Relaxed structures: Fm-3m CaF2(110) on C2/c Y2MoO6(010)

4 cells of CaF2(110) on 1 of Y2MoO6(010), with [001] along [001]; the film is strained by +1.1% and −1.9% in the plane and +0.2% along its normal. The learned potential PET-MAD placed the film on the substrate, for up to three pairs of terminations. DFT then relaxed up to 6 Å on each side of the interface, with the rest of the substrate held and the rest of the film rigid, and the same atoms of each slab alone.

The interface (40 Ca, 80 F, 16 Mo, 96 O and 32 Y atoms), relaxed in r2SCAN+rVV10:
264
Lattice="5.3349 0 0 0.2295 15.4876 0 0 0 53.76" pbc="T T F"
O 2.655 1.366 6.593
O 3.098 6.318 6.598
O 5.146 9.162 6.597
O 0.233 14.112 6.596
O 5.03 4.219 6.822
O 3.21 11.257 6.826
Y 4.002 -0.001 7.503
Y 1.408 2.579 7.639
Y 1.492 12.906 7.64
Mo 3.98 5.308 7.73
Mo 4.264 10.169 7.729
Y 1.456 7.74 7.872
O 2.839 4.1 8.501
O 5.406 11.378 8.498
O 5.296 6.224 8.615
O 2.955 9.25 8.621
O 0.094 1.167 8.744
O 2.806 14.321 8.745
O 2.697 6.583 9.214
O 0.216 8.896 9.215
O 2.828 1.614 9.401
O 5.408 13.868 9.402
O 0.17 3.559 9.564
O 2.731 11.927 9.562
Mo 4.236 2.438 10.209
Mo 3.996 13.052 10.21
Y 1.333 0 10.254
Y 1.63 5.154 10.505
Y 1.266 10.335 10.505
Y 4.116 7.745 10.556
O 3.411 3.648 11.226
O 4.821 11.84 11.226
O 4.881 1.24 11.363
O 3.35 14.248 11.365
O 0.159 6.322 11.562
O 2.737 9.167 11.563
O 2.831 6.325 11.983
O 5.401 9.163 11.983
O 2.194 1.238 12.124
O 0.703 14.25 12.124
O 0.738 3.647 12.341
O 2.159 11.84 12.341
Y 1.448 7.744 12.964
Y 4.282 5.131 13.057
Y 3.95 10.356 13.057
Y 4.001 0 13.266
Mo 1.553 2.388 13.336
Mo 1.344 13.099 13.336
O 2.78 3.549 14.03
O 5.452 11.939 14.03
O 0.153 1.635 14.203
O 2.744 13.852 14.203
O 5.384 6.614 14.375
O 2.848 8.874 14.375
O 2.733 1.13 14.679
O 5.499 14.358 14.679
O 2.629 6.108 14.852
O 0.268 9.379 14.852
O 5.337 4.195 15.024
O 2.895 11.293 15.024
Mo 1.23 5.355 15.719
Mo 1.668 10.132 15.719
Y 4.116 7.744 15.788
Y 3.835 2.612 15.998
Y 4.397 12.875 15.998
Y 1.334 0 16.09
O 2.045 4.096 16.714
O 0.852 11.391 16.714
O 0.588 6.506 16.931
O 2.309 8.982 16.931
O 5.286 1.419 17.071
O 2.946 14.069 17.071
O 2.619 1.419 17.473
O 0.278 14.069 17.473
O 3.255 6.506 17.614
O 4.976 8.982 17.614
O 4.712 4.096 17.831
O 3.52 11.391 17.831
Y 4.001 0 18.454
Y 1.167 2.612 18.547
Y 1.73 12.875 18.547
Mo 3.897 5.355 18.826
Y 1.448 7.744 18.756
Mo 4.335 10.132 18.826
O 2.67 4.195 19.52
O 0.227 11.293 19.52
O 5.296 6.108 19.693
O 2.936 9.379 19.693
O 0.066 1.13 19.865
O 2.832 14.358 19.865
O 2.717 6.614 20.17
O 0.18 8.874 20.17
O 2.821 1.635 20.342
O 5.411 13.852 20.342
O 0.113 3.549 20.515
O 2.785 11.939 20.515
Mo 4.22 2.388 21.209
Mo 4.012 13.099 21.209
Y 1.334 0 21.279
Y 1.615 5.131 21.488
Y 1.282 10.356 21.488
Y 4.116 7.744 21.58
O 3.405 3.647 22.204
O 4.827 11.84 22.204
O 4.862 1.238 22.421
O 3.37 14.25 22.421
O 2.731 9.164 22.546
O 0.158 6.32 22.559
O 5.401 9.161 22.943
O 2.828 6.314 22.979
O 2.248 1.269 23.116
O 0.664 14.241 23.177
O 0.742 3.651 23.303
O 2.142 11.857 23.349
Y 4.277 5.115 24.036
Y 1.44 7.739 23.955
Y 3.955 10.344 24.028
Y 4.005 0.009 24.264
Mo 1.597 2.434 24.31
Mo 1.295 13.063 24.36
O 0.262 1.537 25.094
O 2.73 3.655 25.084
O 5.419 11.904 25.053
O 2.664 13.939 25.167
O 5.384 6.539 25.349
O 2.851 8.911 25.294
O 2.836 1.237 25.682
O 0.229 9.26 25.739
O 5.364 14.305 25.794
O 2.598 6.258 25.93
O 0.075 4.039 26.008
O 2.81 11.353 26.019
Mo 1.599 10.098 26.616
Mo 1.202 5.316 26.658
Y 4.122 7.779 26.77
Y 1.354 0.057 26.863
Y 4.083 12.904 27.04
Y 3.881 2.616 27.164
O 0.676 11.151 27.669
O 2.199 4.338 27.784
O 2.311 8.979 27.793
O 5.268 1.271 27.856
O 0.293 6.186 27.919
O 2.385 13.847 27.919
F 2.566 1.345 28.425
F 4.796 8.565 28.727
F 4.522 12.629 29.188
F 4.801 3.548 29.535
Ca 1.346 13.033 29.719
Ca 1.194 5.192 29.845
Ca 1.306 9.103 29.831
Ca 0.852 1.604 29.855
F 2.333 7.135 29.975
F 2.258 11.05 30.087
F 0.461 14.996 30.238
F 2.054 3.343 30.423
F 5.163 5.477 31.605
F 5.17 9.207 31.571
F 2.382 1.136 31.655
Ca 3.786 3.441 31.726
Ca 3.828 11.183 31.708
F 2.661 13.207 31.658
Ca 4.119 14.957 31.748
F 5.005 1.567 31.826
Ca 3.746 7.287 31.801
F 2.533 9.167 31.824
F 5.33 12.87 31.775
F 2.537 5.383 31.878
Ca 1.147 1.425 33.613
F 2.466 3.336 33.632
F 5.142 3.473 33.642
F 5.158 7.293 33.625
F 2.555 11.154 33.623
Ca 1.3 13.076 33.638
F 5.361 14.995 33.644
Ca 1.152 5.326 33.668
F 2.476 7.277 33.714
Ca 1.184 9.218 33.666
F 5.204 11.08 33.656
F 2.693 14.96 33.696
F 5.106 1.446 35.57
F 2.443 1.457 35.57
Ca 3.804 3.388 35.57
F 2.5 5.329 35.57
F 5.164 5.318 35.57
Ca 3.861 7.26 35.57
F 2.558 9.201 35.57
F 5.221 9.19 35.57
Ca 3.918 11.131 35.57
F 2.615 13.072 35.57
F 5.279 13.062 35.57
Ca 3.976 15.003 35.57
Ca 1.108 1.452 37.493
F 2.468 3.382 37.493
F 5.139 3.393 37.493
Ca 1.165 5.324 37.493
F 2.525 7.254 37.493
F 5.197 7.265 37.493
Ca 1.222 9.195 37.493
F 2.583 11.126 37.493
F 5.254 11.136 37.493
Ca 1.28 13.067 37.493
F 2.64 14.997 37.493
F 5.311 15.008 37.493
F 5.106 1.446 39.416
F 2.443 1.457 39.416
Ca 3.804 3.388 39.416
F 2.5 5.329 39.416
F 5.164 5.318 39.416
Ca 3.861 7.26 39.416
F 2.558 9.201 39.416
F 5.221 9.19 39.416
Ca 3.918 11.131 39.416
F 2.615 13.072 39.416
F 5.279 13.062 39.416
Ca 3.976 15.003 39.416
Ca 1.108 1.452 41.339
F 2.468 3.382 41.339
F 5.139 3.393 41.339
Ca 1.165 5.324 41.339
F 2.525 7.254 41.339
F 5.197 7.265 41.339
Ca 1.222 9.195 41.339
F 2.583 11.126 41.339
F 5.254 11.136 41.339
Ca 1.28 13.067 41.339
F 2.64 14.997 41.339
F 5.311 15.008 41.339
Ca 3.804 3.387 43.241
Ca 3.862 7.259 43.241
Ca 3.919 11.131 43.241
Ca 3.976 15.003 43.241
F 5.111 1.444 43.274
F 2.443 1.456 43.274
F 2.5 5.328 43.274
F 5.168 5.316 43.274
F 2.558 9.2 43.274
F 5.225 9.188 43.274
F 2.615 13.072 43.274
F 5.283 13.059 43.274
F 2.46 3.38 45.164
F 5.145 3.389 45.163
F 2.518 7.252 45.164
F 5.203 7.261 45.163
F 2.575 11.124 45.164
F 5.26 11.133 45.163
F 2.632 14.996 45.164
F 5.317 15.005 45.163
Ca 1.107 1.449 45.259
Ca 1.165 5.321 45.259
Ca 1.222 9.193 45.259
Ca 1.28 13.064 45.259
Ca 3.804 3.383 46.948
Ca 3.861 7.255 46.948
Ca 3.919 11.127 46.948
Ca 3.976 14.999 46.948
F 5.049 1.437 47.122
F 2.504 1.459 47.124
F 2.561 5.331 47.124
F 5.106 5.309 47.122
F 2.619 9.203 47.124
F 5.163 9.181 47.122
F 2.676 13.074 47.124
F 5.221 13.052 47.122

The strained slab of Fm-3m CaF2(110) alone (40 Ca and 80 F atoms), relaxed in r2SCAN+rVV10:
120
Lattice="5.3349 0 0 0.2295 15.4876 0 0 0 30.72" pbc="T T F"
F 2.406 3.378 6.713
F 5.188 3.399 6.713
F 2.463 7.25 6.713
F 5.245 7.271 6.713
F 2.521 11.122 6.713
F 5.303 11.143 6.713
F 2.578 14.994 6.713
F 5.36 15.014 6.713
Ca 1.1 1.452 6.869
Ca 1.158 5.324 6.869
Ca 1.215 9.196 6.869
Ca 1.273 13.068 6.869
Ca 3.796 3.389 8.568
Ca 3.854 7.261 8.568
Ca 3.911 11.133 8.568
Ca 3.969 15.004 8.568
F 5.093 1.448 8.66
F 2.442 1.457 8.66
F 2.499 5.329 8.66
F 5.151 5.32 8.66
F 2.557 9.201 8.66
F 5.208 9.192 8.66
F 2.614 13.073 8.66
F 5.266 13.064 8.66
F 2.461 3.383 10.549
F 5.131 3.396 10.549
F 2.519 7.255 10.549
F 5.188 7.268 10.549
F 2.576 11.127 10.549
F 5.245 11.139 10.549
F 2.633 14.999 10.549
F 5.303 15.011 10.549
Ca 1.1 1.454 10.58
Ca 1.157 5.325 10.58
Ca 1.215 9.197 10.58
Ca 1.272 13.069 10.58
F 5.098 1.449 12.475
F 2.435 1.46 12.475
Ca 3.796 3.39 12.476
F 2.492 5.332 12.475
F 5.156 5.32 12.475
Ca 3.853 7.262 12.476
F 2.55 9.203 12.475
F 5.213 9.192 12.475
Ca 3.91 11.134 12.476
F 2.607 13.075 12.475
F 5.271 13.064 12.475
Ca 3.968 15.006 12.476
Ca 1.1 1.454 14.399
F 2.46 3.385 14.398
F 5.131 3.396 14.398
Ca 1.157 5.326 14.399
F 2.517 7.256 14.398
F 5.188 7.267 14.398
Ca 1.214 9.198 14.399
F 2.574 11.128 14.398
F 5.246 11.139 14.398
Ca 1.272 13.07 14.399
F 2.632 15 14.398
F 5.303 15.011 14.398
F 5.098 1.449 16.321
F 2.435 1.46 16.321
Ca 3.796 3.39 16.322
F 2.492 5.332 16.321
F 5.156 5.32 16.321
Ca 3.853 7.262 16.322
F 2.55 9.203 16.321
F 5.213 9.192 16.321
Ca 3.91 11.134 16.322
F 2.607 13.075 16.321
F 5.271 13.064 16.321
Ca 3.968 15.006 16.322
Ca 1.1 1.454 18.245
F 2.46 3.385 18.244
F 5.131 3.396 18.244
Ca 1.157 5.326 18.245
F 2.517 7.256 18.244
F 5.188 7.267 18.244
Ca 1.214 9.198 18.245
F 2.574 11.128 18.244
F 5.246 11.139 18.244
Ca 1.272 13.07 18.245
F 2.632 15 18.244
F 5.303 15.011 18.244
Ca 3.796 3.39 20.146
Ca 3.854 7.262 20.146
Ca 3.911 11.134 20.146
Ca 3.968 15.006 20.146
F 5.103 1.446 20.179
F 2.435 1.459 20.179
F 2.492 5.331 20.179
F 5.16 5.318 20.179
F 2.55 9.203 20.179
F 5.217 9.19 20.179
F 2.607 13.075 20.179
F 5.275 13.062 20.179
F 2.452 3.383 22.07
F 5.137 3.392 22.068
F 2.51 7.255 22.07
F 5.194 7.264 22.068
F 2.567 11.127 22.07
F 5.252 11.136 22.068
F 2.624 14.999 22.07
F 5.309 15.008 22.068
Ca 1.099 1.452 22.164
Ca 1.157 5.323 22.164
Ca 1.214 9.195 22.164
Ca 1.272 13.067 22.164
Ca 3.796 3.386 23.853
Ca 3.853 7.258 23.853
Ca 3.911 11.13 23.853
Ca 3.968 15.002 23.853
F 5.04 1.44 24.027
F 2.496 1.462 24.03
F 2.553 5.333 24.03
F 5.098 5.311 24.027
F 2.611 9.205 24.03
F 5.155 9.183 24.027
F 2.668 13.077 24.03
F 5.213 13.055 24.027

The interface (40 Ca, 80 F, 16 Mo, 96 O and 32 Y atoms), relaxed in r2SCAN+rVV10:
264
Lattice="5.3349 0 0 0.2295 15.4876 0 0 0 56" pbc="T T F"
O 4.602 1.832 7.607
O 2.706 6.643 7.724
O 0.609 14.278 7.731
O 5.028 9.293 7.782
O 4.788 4.743 7.863
O 3.155 11.379 7.972
Y 0.664 2.935 8.573
Y 4.351 0.043 8.667
Mo 3.601 5.619 8.844
Y 1.6 12.899 8.848
Mo 4.153 10.276 8.941
Y 1.2 7.891 9.021
O 2.533 4.261 9.409
O 2.761 9.375 9.738
O 5.278 11.563 9.653
O 4.951 6.499 9.782
O 2.963 14.338 9.869
O 0.271 1.272 10.063
O 2.461 6.679 10.374
O 5.337 9.118 10.38
O 2.972 1.607 10.492
O 5.512 13.968 10.543
O 5.309 3.725 10.587
O 2.746 11.96 10.735
Mo 4.069 13.094 11.297
Y 1.433 0.011 11.424
Mo 4.267 2.417 11.38
Y 1.59 5.123 11.661
Y 4.075 7.745 11.706
Y 1.263 10.387 11.678
O 3.381 3.644 12.349
O 4.848 11.877 12.353
O 3.409 14.244 12.494
O 4.901 1.254 12.582
O 0.148 6.322 12.701
O 2.721 9.179 12.711
O 2.831 6.325 13.124
O 5.401 9.163 13.124
O 2.194 1.238 13.265
O 0.703 14.25 13.265
O 0.738 3.647 13.482
O 2.159 11.84 13.482
Y 1.448 7.744 14.105
Y 4.282 5.131 14.197
Y 3.95 10.356 14.197
Y 4.001 0 14.407
Mo 1.553 2.388 14.477
Mo 1.344 13.099 14.477
O 2.78 3.549 15.171
O 5.452 11.939 15.171
O 0.153 1.635 15.343
O 2.744 13.852 15.343
O 5.384 6.614 15.516
O 2.848 8.874 15.516
O 2.733 1.13 15.82
O 5.499 14.358 15.82
O 2.629 6.108 15.992
O 0.268 9.379 15.992
O 5.337 4.195 16.165
O 2.895 11.293 16.165
Mo 1.23 5.355 16.859
Y 4.116 7.744 16.929
Mo 1.668 10.132 16.859
Y 3.835 2.612 17.139
Y 4.397 12.875 17.139
Y 1.334 0 17.231
O 2.045 4.096 17.854
O 0.852 11.391 17.854
O 0.588 6.506 18.071
O 2.309 8.982 18.071
O 5.286 1.419 18.212
O 2.946 14.069 18.212
O 2.619 1.419 18.614
O 0.278 14.069 18.614
O 3.255 6.506 18.755
O 4.976 8.982 18.755
O 4.712 4.096 18.972
O 3.52 11.391 18.972
Y 4.001 0 19.595
Y 1.167 2.612 19.688
Y 1.73 12.875 19.688
Y 1.448 7.744 19.897
Mo 3.897 5.355 19.967
Mo 4.335 10.132 19.967
O 2.67 4.195 20.661
O 0.227 11.293 20.661
O 5.296 6.108 20.834
O 2.936 9.379 20.834
O 0.066 1.13 21.006
O 2.832 14.358 21.006
O 2.717 6.614 21.31
O 0.18 8.874 21.31
O 2.821 1.635 21.483
O 5.411 13.852 21.483
O 0.113 3.549 21.655
O 2.785 11.939 21.655
Mo 4.22 2.388 22.35
Mo 4.012 13.099 22.35
Y 1.334 0 22.419
Y 1.615 5.131 22.629
Y 1.282 10.356 22.629
Y 4.116 7.744 22.721
O 3.405 3.647 23.345
O 4.827 11.84 23.345
O 4.862 1.238 23.561
O 3.37 14.25 23.561
O 0.154 6.315 23.703
O 2.735 9.164 23.7
O 2.819 6.326 24.085
O 5.397 9.181 24.119
O 2.221 1.258 24.233
O 0.688 14.204 24.256
O 2.173 11.852 24.449
O 0.712 3.637 24.508
Y 1.44 7.747 25.101
Y 4.234 5.148 25.192
Y 3.956 10.382 25.185
Y 4.278 15.482 25.354
Mo 1.595 2.399 25.465
Mo 1.356 13.075 25.474
O 0.191 11.86 26.227
O 2.697 14.007 26.233
O 0.293 1.553 26.328
O 2.645 3.696 26.27
O 5.267 6.641 26.451
O 2.746 9.041 26.476
O 2.933 1.241 26.738
O 5.467 14.295 26.817
O 2.502 6.355 26.89
O 0.189 9.316 27.092
O 2.787 11.54 27.136
O 5.253 4.222 27.342
Mo 1.112 5.519 27.798
Mo 1.609 10.282 27.768
Y 3.969 7.805 27.934
Y 1.689 15.484 27.988
Y 3.455 2.832 28.27
Y 4.412 12.945 28.261
O 2.205 4.666 28.925
O 0.641 11.272 28.911
O 1.676 1.875 29.003
O 0.423 6.633 28.987
O 2.51 9.41 29.026
O 2.947 14.152 29.019
F 0.321 14.432 29.556
F 3.393 7.189 29.99
F 3.913 2.989 30.451
F 3.319 11.921 30.851
Ca 1.615 6.351 30.98
Ca 1.681 10.298 31.036
Ca 2.011 13.847 31.034
Ca 1.739 2.398 31.111
F 0.62 8.328 31.213
F 0.841 4.37 31.443
F 2.547 0.396 31.504
F 0.673 12.142 31.45
F 3.082 6.215 32.746
F 3.055 9.963 32.812
F 0.297 2.18 32.907
Ca 4.463 4.263 32.911
Ca 4.433 11.996 32.945
F 0.538 14.253 32.891
Ca 4.164 0.426 33.047
F 0.373 6.292 33.024
Ca 4.489 8.163 32.98
F 3.007 2.521 33.058
F 0.37 10.097 33.076
F 3.214 13.857 33.055
F 0.371 4.276 34.839
F 3.09 8.136 34.834
F 2.886 0.422 34.898
F 0.236 0.453 34.938
Ca 1.628 2.358 34.884
F 3.055 4.361 34.868
Ca 1.732 6.222 34.863
F 0.427 8.166 34.917
Ca 1.754 10.095 34.881
F 3.095 11.954 34.875
F 0.438 12.093 34.856
Ca 1.774 13.982 34.853
Ca 4.273 0.426 36.794
F 0.299 2.356 36.793
F 2.97 2.367 36.794
Ca 4.331 4.298 36.794
F 0.356 6.228 36.793
F 3.027 6.239 36.794
Ca 4.388 8.17 36.794
F 0.413 10.1 36.793
F 3.085 10.111 36.794
Ca 4.445 12.041 36.794
F 0.471 13.972 36.793
F 3.142 13.983 36.794
F 0.274 0.431 38.717
F 2.937 0.42 38.716
Ca 1.635 2.362 38.717
F 0.331 4.303 38.717
F 2.995 4.292 38.716
Ca 1.692 6.234 38.717
F 0.389 8.175 38.717
F 3.052 8.164 38.716
Ca 1.749 10.106 38.717
F 0.446 12.047 38.717
F 3.109 12.036 38.716
Ca 1.807 13.977 38.717
Ca 4.273 0.426 40.64
F 0.299 2.356 40.639
F 2.97 2.367 40.64
Ca 4.331 4.298 40.64
F 0.356 6.228 40.639
F 3.027 6.239 40.64
Ca 4.388 8.17 40.64
F 0.413 10.1 40.639
F 3.085 10.111 40.64
Ca 4.445 12.041 40.64
F 0.471 13.972 40.639
F 3.142 13.983 40.64
F 0.274 0.431 42.563
F 2.937 0.42 42.562
Ca 1.635 2.362 42.563
F 0.331 4.303 42.563
F 2.995 4.292 42.562
Ca 1.692 6.234 42.563
F 0.389 8.175 42.563
F 3.052 8.164 42.562
Ca 1.749 10.106 42.563
F 0.446 12.047 42.563
F 3.109 12.036 42.562
Ca 1.807 13.977 42.563
Ca 4.274 0.425 44.465
F 0.303 2.354 44.498
F 2.97 2.366 44.497
Ca 4.331 4.297 44.465
F 0.36 6.226 44.498
F 3.027 6.238 44.497
Ca 4.389 8.169 44.465
F 0.417 10.098 44.498
F 3.085 10.11 44.497
Ca 4.446 12.041 44.465
F 0.475 13.97 44.498
F 3.142 13.982 44.497
F 0.28 0.427 46.386
F 2.93 0.418 46.388
F 0.337 4.299 46.386
F 2.987 4.29 46.388
F 0.395 8.171 46.386
F 3.045 8.162 46.388
F 0.452 12.043 46.386
F 3.102 12.034 46.388
Ca 1.634 2.359 46.483
Ca 1.692 6.231 46.483
Ca 1.749 10.103 46.483
Ca 1.807 13.975 46.483
Ca 4.274 0.422 48.171
Ca 4.331 4.293 48.171
Ca 4.388 8.165 48.171
Ca 4.446 12.037 48.171
F 0.241 2.347 48.345
F 3.031 2.369 48.348
F 0.298 6.219 48.345
F 3.088 6.241 48.348
F 0.355 10.091 48.345
F 3.146 10.113 48.348
F 0.413 13.963 48.345
F 3.203 13.985 48.348
